Relaxed structures: amorphous SiO2/HfO2 with an oxide layer of 75% Cs and 25% Sm

Each slab has the added oxide between SiO2 below and HfO2 above. Learned potentials melted, quenched and relaxed it. DFT then relaxed only its middle, for up to 12 steps.

A slab (Cs6Hf24O102Si24Sm2), relaxed in r2SCAN:
158
Lattice="10.5 0 0 0 10.5 0 0 0 30" pbc="T T F"
O 3.533 9.895 5.14
O 1.272 0.677 5.229
O 3.287 2.171 5.196
O 3.229 7.18 5.489
O 9.991 2.781 5.582
Si 2.821 0.724 5.743
O 2.45 4.68 5.706
O 9.232 0.253 5.932
O 5.011 3.895 5.883
Si 0.002 1.269 5.989
O 7.404 2.807 6.039
Si 3.462 3.5 6.102
Si 3.416 8.642 6.17
Si 2.376 6.126 6.4
Si 8.826 3.444 6.51
O 8.62 5.064 6.609
O 0.836 6.633 6.562
Si 6.089 3.212 6.887
O 1.993 8.897 6.966
O 4.726 8.61 7.103
O 7.237 9.408 7.057
Si 8.752 9.887 7.231
O 3.221 0.674 7.349
O 6.768 6.92 7.303
O 9.786 8.64 7.404
O 0.48 1.343 7.549
Si 0.744 7.982 7.493
O 5.498 1.942 7.709
O 3.233 3.182 7.702
Si 7.53 5.58 7.725
Si 6.188 8.374 7.721
O 6.457 4.384 7.938
O 3.021 6.167 7.915
O 9.069 2.975 8.052
Si 3.953 1.817 8.251
O 8.807 0.345 8.55
Si 9.789 1.639 8.609
O 8.45 5.781 9.02
O 0.83 7.873 9.165
O 6.042 8.676 9.313
Si 3.456 6.322 9.464
O 3.888 1.654 9.814
O 4.983 5.805 9.783
O 3.538 7.926 9.803
O 0.02 1.665 10
O 2.459 5.536 10.471
Si 4.867 8.599 10.456
Si 8.713 5.772 10.602
Si 0.27 8.112 10.702
O 9.41 7.218 10.899
O 9.406 4.378 11.099
O 0.031 9.719 11.136
O 4.511 10.02 11.114
Si 0.521 0.831 11.294
Si 3.681 0.926 11.259
O 7.268 5.795 11.303
Si 5.684 6.024 11.263
O 2.107 0.636 11.43
Cs 6.997 2.403 11.56
O 5.399 7.599 11.627
O 1.231 7.368 11.8
Si 1.875 5.851 11.974
O 5.102 4.922 12.254
O 4.307 1.847 12.37
O 10.495 1.985 12.353
Si 10.12 3.656 12.472
O 0.956 4.612 12.475
O 2.972 6.039 13.12
O 9.156 3.739 13.714
Si 4.296 5.191 13.689
Si 4.392 2.205 14.07
O 3.762 3.74 14.125
O 5.989 2.319 14.322
Cs 3.371 8.771 14.268
O 5.136 6.139 14.619
Cs 8.333 6.936 14.665
O 3.544 1.112 14.797
Sm 7.795 2.97 15.578
Cs 1.276 5.615 16.132
Cs 0.771 0.459 16.232
O 7.553 4.819 16.535
Cs 5.734 10.392 16.541
O 8.362 1.268 16.813
O 2.665 8.184 16.78
Sm 5.635 6.043 16.933
O 7.427 8.065 17.013
O 3.835 4.768 17.182
O 1.821 2.745 18.715
O 7.089 2.956 18.713
O 9.594 6.299 18.725
O 4.527 6.868 18.725
Hf 2.87 8.145 18.692
O 1.62 10.099 18.712
Hf 8.416 1.299 18.839
O 9.63 2.975 18.76
O 1.921 6.219 18.762
O 7.013 6.174 18.838
Hf 8.285 7.93 18.771
O 9.257 9.821 18.776
O 4.197 9.909 18.846
O 4.317 2.639 18.905
Hf 3.061 4.432 18.974
Hf 8.248 4.592 19.196
Hf 2.921 1.086 19.347
O 6.729 0.83 19.923
O 6.792 8.315 20.096
Hf 5.731 2.794 20.274
Hf 0.483 6.351 20.293
O 1.495 8.152 20.314
Hf 0.256 9.818 20.293
Hf 0.438 2.88 20.355
Hf 5.629 6.428 20.35
Hf 5.466 9.781 20.412
O 1.546 4.552 20.557
O 4.321 4.689 20.598
O 9.494 1.155 20.694
O 6.82 4.543 20.658
O 1.534 1.118 20.756
O 9.522 4.61 20.802
O 9.528 8.07 20.761
O 4.315 1.079 20.876
O 4.31 8.094 20.878
O 5.43 6.357 22.449
O 0.182 2.85 22.469
O 5.429 2.856 22.453
O 0.181 6.353 22.469
O 0.18 9.849 22.466
O 5.428 9.859 22.452
O 2.901 6.356 22.646
O 2.901 9.853 22.647
O 2.904 2.856 22.651
O 8.156 2.859 22.657
O 8.158 6.361 22.658
O 8.154 9.862 22.659
Hf 4.021 1.105 22.933
Hf 4.02 4.608 22.933
Hf 4.02 8.105 22.931
Hf 9.272 1.109 22.953
Hf 9.273 4.609 22.953
Hf 9.272 8.111 22.952
Hf 1.441 2.852 24.048
Hf 6.682 2.86 24.04
Hf 1.44 6.353 24.048
Hf 6.682 6.36 24.038
Hf 1.439 9.851 24.046
Hf 6.681 9.861 24.041
O 0.149 1.102 24.422
O 5.391 1.112 24.409
O 0.145 4.601 24.426
O 5.389 4.613 24.407
O 0.145 8.109 24.425
O 5.389 8.11 24.405
O 2.591 1.102 24.465
O 7.832 1.112 24.475
O 2.587 4.607 24.465
O 7.829 4.61 24.47
O 2.589 8.1 24.465
O 7.829 8.112 24.471

A slab (Cs6Hf24O102Si24Sm2), relaxed in r2SCAN:
158
Lattice="10.5 0 0 0 10.5 0 0 0 30" pbc="T T F"
O 6.418 1.572 5.146
O 4.098 6.416 5.147
O 6.151 4.342 5.172
O 1.29 6.825 5.191
O 8.534 3.008 5.319
O 9.166 7.465 5.291
O 7.341 9.453 5.453
O 0.769 2.7 5.718
Si 6.956 3.012 5.715
O 6.619 6.899 5.723
O 4.811 10.078 5.711
O 10.021 4.987 5.781
Si 5.498 5.743 5.779
Si 6.309 0.128 5.905
Si 10.364 6.546 5.921
Si 2.75 7.057 5.886
Si 7.791 7.989 6.006
Si 9.867 3.431 6.126
O 2.774 8.665 6.117
O 2.642 0.963 6.176
Si 3.431 10.082 6.54
Si 2.055 2.389 6.674
O 3.116 3.634 6.694
O 6.863 2.955 7.348
O 5.06 5.32 7.286
O 2.64 6.227 7.28
O 6.517 0.387 7.49
O 10.346 6.828 7.532
Si 3.524 4.917 7.639
O 8.091 8.083 7.613
O 9.66 3.035 7.701
O 3.594 10.123 8.146
O 1.585 2.335 8.232
Si 6.589 1.735 8.376
Si 9.029 7.041 8.453
O 8.13 5.674 8.626
Si 0.176 2.718 8.907
O 5.076 1.945 8.983
O 3.479 4.666 9.232
O 1.341 9.361 9.44
O 7.501 1.359 9.615
Si 2.908 9.792 9.582
O 10.063 1.503 9.744
O 9.67 7.841 9.768
O 0.399 3.989 9.911
O 6.174 4.415 9.979
Si 7.498 5.353 10.152
O 3.116 0.696 10.368
O 3.644 8.557 10.395
Si 4.456 1.593 10.452
Si 4.629 4.435 10.475
Si 0.201 8.875 10.53
O 7.209 9.357 10.662
O 7.064 6.752 10.783
Si 7.086 0.43 10.908
O 8.599 4.519 11.036
Sm 2.099 5.998 11.034
O 4.157 3.02 11.122
O 5.568 0.799 11.327
Si 9.71 1.194 11.303
Si 10.129 4.064 11.407
O 10.28 10.176 11.401
O 4.207 5.586 11.451
O 0.978 8.005 11.661
Si 7.082 8.091 11.761
O 8.211 1.013 11.915
Si 3.977 8.471 12.036
O 10.217 2.549 12.051
O 0.524 5.078 12.22
O 5.515 8.303 12.313
O 2.98 9.611 12.701
O 3.002 7.288 12.755
O 8.163 8.093 12.862
Si 1.81 8.473 13.118
O 0.973 8.518 14.39
Cs 9.012 10.172 14.862
Cs 8.958 6.115 15.223
Cs 3.805 5.969 15.756
O 6.639 5.58 16.673
O 7.696 8.509 16.963
O 6.552 1.276 17.137
Cs 0.777 2.907 17.196
O 4.397 4.052 17.661
O 4.709 7.617 17.7
Cs 3.774 0.817 17.765
Sm 6.643 3.445 17.825
O 8.964 4.231 17.82
O 9.302 0.701 17.896
Hf 6.583 7.019 17.939
Hf 7.448 10.215 17.978
Cs 0.064 8.056 18.318
O 6.027 9.274 19.157
O 2.584 2.968 19.394
O 8.005 6.344 19.413
Hf 3.898 4.512 19.488
O 2.885 6.361 19.546
O 2.907 9.365 19.472
O 7.898 2.6 19.607
Hf 9.161 4.558 19.744
O 5.513 6.138 19.685
Hf 4.287 7.953 19.734
O 8.358 9.891 19.785
Hf 9.413 1.151 19.905
O 0.289 5.577 20.025
O 5.506 3.546 20.122
O 0.772 0.639 20.333
O 10.358 2.975 20.427
O 0.634 8.156 21.022
O 5.766 0.83 21.105
Hf 1.749 2.58 21.114
Hf 1.637 6.438 21.183
Hf 6.97 6.462 21.207
Hf 1.914 9.682 21.162
Hf 6.881 9.666 21.173
Hf 6.727 2.493 21.268
O 5.633 8.058 21.337
O 2.748 4.459 21.573
O 7.958 4.567 21.555
O 2.868 1.009 21.731
O 8.313 1.044 21.701
O 3.095 7.944 21.679
O 8.145 7.973 21.723
O 1.742 2.741 23.319
O 6.992 2.741 23.322
O 1.742 6.243 23.319
O 6.992 6.242 23.321
O 1.743 9.741 23.319
O 6.993 9.739 23.321
O 4.271 2.74 23.517
O 9.52 2.738 23.521
O 4.271 6.239 23.516
O 9.52 6.238 23.52
O 4.271 9.74 23.516
O 9.521 9.738 23.518
Hf 3.16 0.991 23.803
Hf 8.409 0.986 23.806
Hf 3.159 4.491 23.802
Hf 8.408 4.487 23.807
Hf 3.158 7.99 23.802
Hf 8.408 7.987 23.807
Hf 0.496 2.737 24.906
Hf 5.745 2.739 24.907
Hf 0.496 6.237 24.906
Hf 5.745 6.239 24.907
Hf 0.497 9.736 24.905
Hf 5.744 9.739 24.906
O 1.793 0.989 25.276
O 4.6 0.99 25.328
O 7.041 0.988 25.279
O 9.851 0.987 25.332
O 1.791 4.49 25.274
O 4.6 4.491 25.33
O 7.041 4.491 25.28
O 9.85 4.488 25.334
O 1.792 7.99 25.277
O 4.6 7.99 25.328
O 7.041 7.99 25.281
O 9.852 7.987 25.331

A slab (Cs6Hf24O102Si24Sm2), relaxed in r2SCAN:
158
Lattice="10.5 0 0 0 10.5 0 0 0 30" pbc="T T F"
O 5.259 4.156 5.226
O 2.559 4.74 5.157
O 4.433 6.752 5.17
O 10.474 4.151 5.493
Si 4.066 5.213 5.604
O 2.59 8.597 5.603
O 5.955 1.586 5.711
O 5.133 9.379 5.666
O 7.864 3.404 5.904
O 10.284 9.016 5.881
Si 4.122 8.143 6.009
Si 6.244 3.152 6.09
Si 1.242 4.993 6.108
O 0.971 6.608 6.139
O 7.634 10.082 6.167
Si 6.064 0.06 6.324
Si 1.165 8.214 6.311
Si 9.262 3.897 6.568
Si 8.955 9.348 6.807
O 3.843 5.244 7.203
O 9.126 5.378 7.21
O 8.441 7.936 7.38
O 5.896 3.523 7.636
O 4.256 7.725 7.607
O 1.379 4.453 7.66
O 5.434 0.229 7.824
O 9.848 2.943 7.783
O 1.408 8.662 7.844
O 6.817 6.023 7.984
O 9.446 10.3 8.021
Si 8.358 6.497 8.06
Si 3.867 6.323 8.397
Si 6.134 4.733 8.698
Si 0.545 3.571 8.757
O 2.504 6.542 9.125
Si 1.633 7.896 9.26
Si 5.907 0.383 9.388
O 1.482 2.461 9.402
O 4.874 5.526 9.413
O 7.284 10.031 9.524
Si 8.907 10.3 9.589
O 8.573 6.43 9.66
O 0.293 7.277 9.829
O 7.072 4.218 9.91
O 10.476 4.581 9.854
O 6.242 1.849 9.975
O 9.309 1.277 10.119
O 2.335 8.846 10.33
Si 9.964 6.028 10.433
O 4.789 10.358 10.439
O 9.364 9.298 10.796
Si 1.78 2.315 10.976
Si 6.752 3.028 10.952
O 2.372 0.845 11.157
O 2.894 3.381 11.472
Cs 6.151 7.638 11.515
Si 3.801 0.296 11.685
Si 9.447 1.794 11.656
O 0.38 2.572 11.794
O 8.087 2.694 11.844
O 5.598 3.591 11.946
O 9.95 5.888 11.992
Si 2.308 8.471 11.956
O 2.631 6.95 12.17
Si 9.849 9.445 12.402
O 0.942 9.188 12.476
O 3.549 9.44 12.521
O 4.371 1.492 12.63
Si 4.131 3.148 12.588
O 9.493 0.552 12.678
Sm 1.373 5.247 13.16
O 9.126 8.596 13.534
O 3.664 3.95 13.851
Cs 7.712 5.047 13.886
O 1.01 6.94 14.397
O 0.014 4.152 14.6
Hf 9.999 7.733 15.333
O 8.098 7.243 15.996
Si 10.204 4.377 16.173
Cs 2.008 1.064 16.347
Cs 3.084 6.619 16.334
O 8.583 4.201 16.505
O 10.334 6.001 16.582
O 0.318 8.979 16.55
Cs 8.316 1.007 16.782
O 0.605 3.434 17.112
Hf 8.366 6.043 17.573
Cs 4.458 3.695 17.754
O 6.834 5.196 18.586
O 2.099 5.122 18.773
Sm 0.8 8.646 18.815
O 9.096 7.434 18.91
O 2.366 2.326 19.016
O 6.479 2.292 18.996
O 9.511 4.909 19.007
O 2.888 7.575 18.992
O 6.053 10.104 19.048
O 9.476 2.364 19.164
Hf 0.852 3.622 19.205
O 6.053 7.653 19.215
O 2.502 10.119 19.281
O 9.565 10.035 19.365
Hf 7.869 3.614 19.523
Hf 4.33 8.903 19.644
Hf 7.715 8.922 19.671
O 4.389 5.154 20.387
Hf 2.598 6.097 20.456
Hf 6.021 1.088 20.598
Hf 2.743 1.189 20.607
Hf 6.044 6.158 20.61
Hf 9.425 1.055 20.69
Hf 9.629 6.15 20.703
O 0.775 4.892 20.904
O 0.726 7.519 20.898
O 7.783 5.032 20.987
O 4.372 10.346 20.983
O 7.696 10.364 21.029
O 0.796 1.952 21.062
O 4.366 2.32 21.084
O 7.824 2.349 21.168
O 4.329 7.589 21.16
O 7.863 7.6 21.157
O 2.563 1.134 22.779
O 6.061 1.134 22.779
O 9.565 1.134 22.779
O 2.562 6.385 22.777
O 6.063 6.385 22.778
O 9.564 6.385 22.776
O 2.563 3.659 22.971
O 6.063 3.66 22.973
O 9.56 3.66 22.971
O 2.562 8.911 22.969
O 6.063 8.911 22.973
O 9.562 8.91 22.971
Hf 0.811 2.545 23.261
Hf 4.312 2.545 23.262
Hf 7.811 2.545 23.262
Hf 0.811 7.795 23.26
Hf 4.312 7.796 23.26
Hf 7.812 7.796 23.26
Hf 2.563 5.131 24.36
Hf 6.063 5.131 24.361
Hf 9.562 5.132 24.361
Hf 2.563 10.381 24.361
Hf 6.063 10.381 24.363
Hf 9.564 10.381 24.363
O 0.813 1.175 24.736
O 4.312 1.175 24.737
O 7.812 1.174 24.736
O 0.811 6.425 24.734
O 4.311 6.425 24.734
O 7.814 6.425 24.734
O 0.812 3.984 24.784
O 4.312 3.984 24.787
O 7.812 3.983 24.789
O 0.813 9.233 24.785
O 4.311 9.233 24.786
O 7.813 9.233 24.788

A slab (Cs6Hf24O102Si24Sm2), relaxed in r2SCAN:
158
Lattice="10.5 0 0 0 10.5 0 0 0 30" pbc="T T F"
O 8.712 0.802 5.194
O 0.924 1.578 5.309
O 3.072 6.178 5.35
O 3.571 0.845 5.361
O 9.361 3.34 5.436
O 2.744 3.464 5.45
O 8.337 8.736 5.635
O 6.132 10.405 5.592
Si 9.87 1.815 5.774
O 0.664 5.128 5.757
O 8.807 6.131 5.845
O 4.128 8.732 5.82
Si 2.43 1.911 5.878
Si 7.721 10.218 5.938
Si 2.249 4.91 5.998
Si 4.583 10.281 6.119
Si 9.651 4.77 6.18
Si 3.612 7.319 6.406
Si 8.448 7.494 6.676
O 4.711 6.505 7.284
O 9.931 1.533 7.377
O 7.008 7.413 7.37
O 2.352 7.602 7.416
O 2.51 1.845 7.505
O 2.392 4.998 7.623
O 7.852 10.403 7.55
O 4.439 0.126 7.722
O 9.295 4.494 7.752
O 7.606 2.42 8.046
O 9.434 7.773 7.954
O 6.715 4.896 8.134
Si 6.062 6.389 8.145
Si 8.604 1.15 8.231
Si 3.667 1.329 8.524
Si 7.96 3.932 8.505
Si 2.115 6.365 8.455
O 4.771 2.489 8.9
O 0.702 6.528 9.188
Si 10.224 7.809 9.366
O 2.913 0.304 9.574
O 3.132 6.43 9.729
O 5.913 6.838 9.678
O 0.61 9.181 9.78
O 8.706 1.08 9.852
O 8.249 3.74 10.089
Si 5.038 2.875 10.49
O 9.115 7.421 10.46
Si 1.912 9.946 10.538
O 5.326 4.455 10.792
O 6.378 2.054 10.884
Si 8.05 2.28 10.86
Si 5.786 5.994 11.057
O 2.655 8.605 11.249
O 3.723 2.392 11.284
Si 3.019 6.981 11.253
O 1.604 0.65 11.62
Cs 6.932 9.536 11.55
O 7.231 6.078 11.792
O 1.375 3.435 11.899
Si 8.829 6.695 11.927
O 4.552 6.753 11.856
O 9.909 5.436 12.049
O 1.967 6.096 12.141
Si 2.365 2.095 12.205
O 8.542 2.157 12.323
Si 0.872 4.866 12.534
O 8.84 7.823 13.004
O 2.716 1.885 13.714
Cs 6.861 3.909 13.902
O 0.84 4.682 14.147
Cs 10.286 1.1 14.174
Cs 0.718 8.027 14.539
O 9.381 6.051 15.225
O 9.279 3.469 15.534
Si 10.281 4.753 15.474
Cs 4.668 10.29 15.762
Cs 3.407 3.743 16.128
O 8.839 1.009 16.602
O 0.711 4.81 16.788
Sm 8 6.856 16.8
O 6.198 8.186 16.95
O 9.329 8.837 16.906
O 6.339 1.84 17.014
O 7.007 4.718 17.016
Hf 8.044 2.924 17.123
Si 8.763 10.216 17.513
O 7.409 10.128 18.463
O 9.697 3.029 18.62
O 1.944 6.551 18.642
O 1.952 10.412 18.638
O 1.863 3.118 18.745
O 9.733 6.475 18.659
O 4.675 3.2 18.811
O 4.686 6.592 18.818
Sm 0.685 8.408 18.82
O 4.777 10.185 18.78
O 9.812 10.46 18.802
Hf 0.749 4.943 18.899
O 7.165 6.652 18.899
Hf 5.906 8.345 18.923
Hf 5.921 1.448 19.021
O 7.184 3.146 18.995
Hf 6.025 4.919 19.136
Hf 0.814 1.477 19.245
Hf 3.328 3.2 20.343
Hf 3.292 6.671 20.288
Hf 3.349 10.159 20.3
Hf 8.624 3.168 20.414
Hf 8.595 6.662 20.358
O 2.238 8.449 20.439
Hf 8.521 10.129 20.443
O 7.417 1.302 20.503
O 2.19 4.909 20.488
O 7.393 8.486 20.458
O 7.46 4.923 20.626
O 2.192 1.429 20.682
O 10.008 4.851 20.7
O 4.703 8.424 20.747
O 9.925 8.415 20.739
O 4.707 1.431 20.751
O 9.997 1.479 20.837
O 4.736 4.885 20.79
O 3.588 3.156 22.456
O 8.842 3.174 22.455
O 3.593 6.645 22.461
O 8.845 6.674 22.454
O 3.587 10.168 22.465
O 8.84 10.163 22.463
O 6.117 3.165 22.643
O 6.119 6.662 22.645
O 0.865 3.167 22.657
O 0.873 6.668 22.654
O 0.866 10.165 22.669
O 6.112 10.166 22.659
Hf 4.996 1.417 22.945
Hf 10.253 1.417 22.948
Hf 4.997 4.912 22.939
Hf 10.253 4.92 22.941
Hf 5.004 8.411 22.943
Hf 10.253 8.415 22.952
Hf 2.337 3.163 24.044
Hf 7.581 3.169 24.035
Hf 2.336 6.659 24.046
Hf 7.586 6.665 24.036
Hf 7.584 10.167 24.044
Hf 2.337 10.163 24.053
O 3.627 1.416 24.421
O 8.873 1.423 24.41
O 3.626 4.903 24.416
O 8.873 4.924 24.406
O 3.628 8.407 24.41
O 8.876 8.416 24.419
O 1.186 1.418 24.478
O 6.434 1.422 24.468
O 1.183 4.917 24.473
O 6.432 4.916 24.465
O 1.188 8.409 24.483
O 6.437 8.413 24.467

A slab (Cs6Hf24O102Si24Sm2), relaxed in r2SCAN:
158
Lattice="10.5 0 0 0 10.5 0 0 0 30" pbc="T T F"
O 4.519 5.859 5.166
O 6.736 7.377 5.305
O 4.384 8.617 5.268
O 4.951 3.143 5.5
O 8.844 5.83 5.643
O 5.227 0.574 5.702
Si 5.155 7.275 5.689
O 8.979 3.137 5.842
O 2.621 10.382 5.955
O 0.638 4.596 6.099
Si 4.517 4.554 6.157
Si 8.043 7.101 6.24
Si 4.161 9.939 6.174
O 8.569 0.456 6.348
O 9.036 8.365 6.302
O 1.422 2.11 6.41
Si 9.541 4.578 6.359
Si 5.426 1.963 6.517
Si 8.461 1.982 6.864
O 3.075 4.313 6.85
Si 1.598 0.597 6.99
Si 1.624 3.633 6.964
O 6.899 2.22 7.083
Si 9.264 9.726 7.138
O 0.322 10.137 7.183
O 5.689 4.797 7.264
O 5.017 7.252 7.315
O 7.51 6.721 7.737
O 4.37 9.854 7.814
O 4.508 1.939 7.871
O 9.303 4.631 7.992
Si 6.006 6.187 8.036
O 9.339 2.092 8.245
O 2.257 0.732 8.469
O 1.1 3.578 8.517
O 8.564 9.489 8.605
Si 3.866 0.668 8.655
Si 10.008 3.449 8.877
O 5.806 6.379 9.649
O 4.336 0.49 10.18
Cs 1.635 7.181 10.248
Si 8.46 9.45 10.245
O 9.541 3.237 10.393
O 6.967 8.766 10.434
O 8.283 0.609 10.639
O 0.337 0.912 10.585
Cs 6.038 3.318 10.645
Si 5.944 7.595 10.825
O 4.488 8.363 10.891
Si 9.459 1.66 11.019
O 9.595 8.653 10.96
O 2.366 9.786 11.367
Si 4.007 9.857 11.352
Si 1.306 0.43 11.801
O 2.099 1.789 12.196
O 6.382 6.914 12.225
O 9.434 2.103 12.567
Cs 9.568 5.999 12.617
O 4.432 5.393 12.844
O 4.608 10.244 12.771
O 5.616 2.223 12.957
O 1.922 6.455 13.009
O 0.377 0.006 13.079
O 7.086 4.628 13.363
Si 5.947 5.738 13.369
O 2.428 3.945 13.627
Si 2.254 2.385 13.726
Si 2.979 5.486 13.655
Si 4.908 1.078 13.767
Si 10.104 1.273 13.821
O 3.402 1.471 14.368
O 0.822 2.127 14.503
O 8.948 1.042 14.851
O 5.79 6.362 14.892
Cs 7.481 8.921 14.922
O 5.807 0.698 15.021
Sm 6.954 2.793 15.002
O 3.319 5.818 15.241
O 5.13 3.862 15.504
Si 4.801 5.373 15.873
Cs 3.431 9.452 16.043
Cs 0.641 6.999 16.532
O 8.148 3.364 16.916
Sm 9.712 1.167 17.078
O 0.837 10.128 17.168
O 8.072 10.235 17.244
O 4.903 5.618 17.444
O 9.837 5.423 18.741
Hf 8.18 4.098 18.801
O 9.837 8.236 18.844
O 2.877 0.409 18.924
O 6.03 0.506 18.933
O 9.938 2.854 18.866
O 2.67 3.163 18.917
O 2.495 5.651 18.869
O 2.776 8.403 18.902
O 6.109 8.441 18.944
O 6.151 3.456 18.978
Hf 4.304 4.452 19.053
Hf 1.033 9.711 19.131
Hf 7.795 9.788 19.112
O 9.685 0.231 19.165
Hf 0.977 4.4 19.41
Hf 4.46 9.783 19.47
O 7.677 5.91 19.855
O 4.572 5.943 20.348
Hf 9.632 6.989 20.297
Hf 6.172 1.926 20.43
Hf 2.639 7.061 20.401
Hf 2.745 1.787 20.466
Hf 6.23 7.141 20.459
Hf 9.711 1.678 20.561
O 1.046 0.656 20.662
O 7.84 0.696 20.665
O 8.077 3.197 20.752
O 0.875 5.881 20.763
O 4.478 0.68 20.904
O 4.41 3.222 20.876
O 7.982 8.338 20.868
O 0.989 8.386 20.859
O 0.967 3.151 20.979
O 4.42 8.408 20.958
O 2.718 2.02 22.585
O 6.21 2.018 22.587
O 9.705 2.018 22.587
O 2.715 7.276 22.561
O 6.208 7.272 22.565
O 9.706 7.273 22.562
O 2.715 4.547 22.771
O 6.21 4.545 22.781
O 9.711 4.544 22.776
O 2.717 9.803 22.759
O 6.219 9.801 22.762
O 9.715 9.802 22.76
Hf 0.965 8.687 23.039
Hf 4.466 8.684 23.041
Hf 7.965 8.683 23.043
Hf 0.963 3.432 23.068
Hf 4.462 3.429 23.073
Hf 7.96 3.43 23.074
Hf 2.714 6.025 24.15
Hf 2.718 0.762 24.163
Hf 6.217 0.762 24.166
Hf 9.715 0.762 24.165
Hf 6.21 6.025 24.157
Hf 9.712 6.024 24.152
O 0.964 2.058 24.538
O 4.464 2.057 24.547
O 7.96 2.059 24.548
O 0.961 7.316 24.511
O 4.46 7.316 24.518
O 7.96 7.317 24.52
O 0.964 4.877 24.586
O 4.459 4.874 24.593
O 7.962 4.877 24.591
O 0.966 10.114 24.577
O 4.468 10.113 24.577
O 7.969 10.114 24.582

A slab (Cs6Hf24O102Si24Sm2), relaxed in r2SCAN:
158
Lattice="10.5 0 0 0 10.5 0 0 0 30" pbc="T T F"
O 10.41 6.859 5.147
O 7.79 6.24 5.157
O 4.939 6.402 5.209
O 6.233 4.165 5.382
O 9.533 4.225 5.487
O 2.525 7.428 5.532
O 0.733 9.463 5.519
O 2.498 0.951 5.697
Si 6.339 5.727 5.712
Si 9.263 5.832 5.74
O 10.414 1.648 5.804
O 7.831 2.153 5.779
O 5.089 1.95 5.941
Si 0.988 7.881 5.868
Si 1.001 0.464 6.145
Si 6.422 2.822 6.25
Si 9.294 2.764 6.213
Si 3.802 6.824 6.324
Si 3.625 1.691 6.609
O 2.949 3.075 7.096
O 6.349 5.993 7.319
O 4.55 7.909 7.289
O 3.467 5.588 7.357
O 9.305 6.053 7.364
O 0.857 7.606 7.47
O 1.061 4.887 7.707
O 0.977 0.293 7.751
O 3.947 0.714 7.842
O 9.174 3.035 7.837
O 6.599 3.22 7.837
O 7.126 8.416 7.794
Si 2.572 4.368 7.97
Si 5.906 7.375 8.024
Si 0.24 6.236 8.1
O 9.079 9.995 8.482
O 6.504 0.295 8.587
Si 4.937 10.295 8.693
Si 7.905 3.385 8.814
Si 7.565 9.588 8.813
Si 0.113 10.262 9.021
O 2.924 4.417 9.577
O 5.629 7.101 9.591
O 10.479 6.48 9.66
O 0.751 8.988 9.691
O 7.936 4.686 9.761
O 7.786 2.119 9.874
O 0.224 0.92 10.129
O 2.362 7.05 10.154
O 4.732 10.251 10.333
O 7.35 9.225 10.378
Si 0.822 7.624 10.578
Si 2.784 5.625 10.733
O 0.055 3.257 11.039
Si 5.541 6.855 11.183
Si 6.049 9.745 11.211
Si 7.866 4.835 11.397
Si 0.013 1.699 11.502
Si 7.623 1.882 11.463
O 4.248 5.883 11.46
O 6.808 6.015 11.744
O 1.715 5.067 11.818
O 6.535 0.682 11.896
Cs 3.924 2.376 11.899
O 5.546 8.35 11.936
O 7.256 3.398 12.001
O 9.015 1.363 12.078
Si 0.232 4.451 12.149
O 9.283 5.214 12.06
O 0.483 7.702 12.074
O 1.071 1.459 12.694
O 0.283 3.766 13.606
Si 1.208 2.439 14.109
O 2.723 2.869 14.35
Cs 4.796 4.838 14.7
Cs 8.394 0.683 15.012
O 0.561 1.777 15.405
O 6.432 2.725 15.569
Cs 8.874 4.321 15.98
Cs 2.066 9.013 16.185
Cs 7.209 8.125 16.831
Sm 2.145 2.751 17.045
O 4.124 3.727 17.088
O 0.736 4.658 17.142
O 3.991 0.895 17.218
Hf 5.605 2.192 17.241
O 7.089 0.599 17.339
O 6.145 3.725 18.825
O 5.984 6.488 18.793
O 9.108 6.511 18.822
O 2.11 6.556 18.786
O 1.922 1.314 18.871
O 9.315 1.277 19.016
O 9.151 4.015 19.033
Sm 4.013 5.22 18.968
O 5.598 9.247 18.956
O 2.15 9.317 19.005
O 9.236 9.275 18.965
O 2.105 3.895 19.069
Hf 0.463 5.274 19.114
Hf 3.916 0.074 19.233
O 5.659 1.244 19.2
Hf 7.517 0.168 19.285
Hf 0.396 0.068 19.516
Hf 7.531 5.31 19.456
Hf 2.223 7.84 20.452
Hf 5.702 7.921 20.488
Hf 9.205 7.882 20.496
Hf 2.14 2.628 20.603
Hf 5.721 2.684 20.61
Hf 9.236 2.681 20.554
O 0.431 6.774 20.645
O 3.987 6.841 20.621
O 3.822 1.489 20.698
O 7.509 1.56 20.783
O 4.062 4.001 20.934
O 7.483 6.764 20.859
O 7.448 9.301 20.924
O 0.443 1.477 20.961
O 0.432 4.057 20.96
O 0.423 9.263 21.027
O 3.948 9.317 20.969
O 7.43 4.06 21.057
O 2.208 2.896 22.664
O 5.706 2.895 22.664
O 9.207 2.896 22.665
O 2.205 8.146 22.665
O 5.707 8.146 22.667
O 9.207 8.146 22.667
O 2.208 0.171 22.86
O 5.71 0.17 22.859
O 9.207 0.17 22.864
O 2.21 5.421 22.857
O 5.707 5.42 22.86
O 9.208 5.419 22.863
Hf 0.459 4.307 23.148
Hf 3.958 4.306 23.149
Hf 7.456 4.307 23.148
Hf 3.957 9.558 23.149
Hf 0.458 9.556 23.151
Hf 7.457 9.556 23.153
Hf 2.209 1.643 24.247
Hf 5.708 1.641 24.247
Hf 9.207 1.642 24.249
Hf 2.209 6.891 24.247
Hf 5.707 6.891 24.249
Hf 9.209 6.891 24.249
O 0.458 2.933 24.618
O 3.957 2.935 24.62
O 7.454 2.934 24.619
O 0.458 8.181 24.622
O 3.954 8.185 24.619
O 7.457 8.184 24.624
O 0.458 0.494 24.674
O 3.959 0.495 24.673
O 7.457 0.494 24.678
O 0.461 5.742 24.673
O 3.958 5.744 24.676
O 7.456 5.745 24.673
